Relaxed structures from a DFT study of a free-standing (011) film of 3 cation layers cut from antipolar orthorhombic (Pbca) HfO2; indexed on a 10.0 × 5.2 × 5.0 Å cell, bare

They can include metastable forms, forms that only their symmetry keeps from distorting, and reference structures, such as a clean host or a free molecule. Many lattices were held, and may come from another functional. Learned potentials proposed many of the starting structures, and made any amorphous part.

A film (12 Hf and 24 O atoms), relaxed in r2SCAN+rVV10:
36
Lattice="7.2538 0 0 0 9.9764 0 0 0 19.5" pbc="T T F"
O 1.356 7.186 6.993
O 4.963 0.624 7.335
O 1.501 4.939 7.849
O 4.968 5.562 7.806
Hf 3.015 6.313 7.861
Hf 3.135 0.988 7.979
Hf 7.108 6.525 8.071
O 0.973 2.025 8.222
O 3.444 2.946 8.172
O 1.486 9.649 8.177
Hf 6.767 0.504 8.291
O 6.125 8.308 8.369
O 3.395 7.946 8.893
Hf 1.593 3.558 9.299
O 6.844 4.768 9.343
Hf 4.857 3.901 9.403
O 5.849 2.028 9.605
O 3.137 5.299 9.697
O 3.465 0.311 9.803
O 0.75 7.016 9.895
Hf 1.745 8.889 10.097
Hf 5.009 8.548 10.201
O 7.013 9.758 10.158
O 3.208 2.958 10.606
O 0.477 3.319 11.131
Hf 7.089 5.493 11.208
O 5.116 4.661 11.323
O 5.629 7.013 11.277
O 3.157 7.934 11.327
Hf 6.748 1.538 11.429
Hf 3.468 5.977 11.52
Hf 3.588 1.325 11.638
O 1.635 0.574 11.694
O 5.101 9.928 11.651
O 1.64 5.613 12.163
O 5.247 2.199 12.507

A film (12 Hf and 24 O atoms), relaxed in r2SCAN+rVV10:
36
Lattice="7.2538 0 0 0 9.9764 0 0 0 19.5" pbc="T T F"
O 3.348 7.242 6.989
O 1.136 0.879 7.191
O 4.456 0.447 7.615
O 3.319 3.414 7.709
O 6.108 8.294 7.689
O 5.13 5.297 7.776
O 0.928 5.622 7.799
Hf 6.608 0.341 7.86
Hf 2.854 5.633 8.022
Hf 2.675 1.561 8.255
Hf 4.064 8.458 8.312
Hf 6.559 6.447 8.604
O 6.286 2.032 8.949
Hf 5.016 3.605 8.942
O 2.56 7.217 9.421
O 2.909 9.805 9.538
O 0.074 9.731 9.587
O 1.499 2.343 9.738
O 4.98 7.329 9.763
O 6.406 4.743 9.916
O 3.569 4.817 9.961
O 3.92 2.227 10.078
O 0.193 7.02 10.553
Hf 1.464 8.592 10.56
Hf 7.175 1.459 10.897
Hf 2.415 3.471 11.189
Hf 3.805 6.55 11.246
Hf 3.625 0.647 11.477
Hf 7.125 5.33 11.643
O 1.353 0.31 11.723
O 5.551 0.637 11.703
O 0.372 3.307 11.814
O 3.162 8.402 11.792
O 2.023 5.437 11.886
O 5.341 5.865 12.311
O 3.132 2.255 12.511
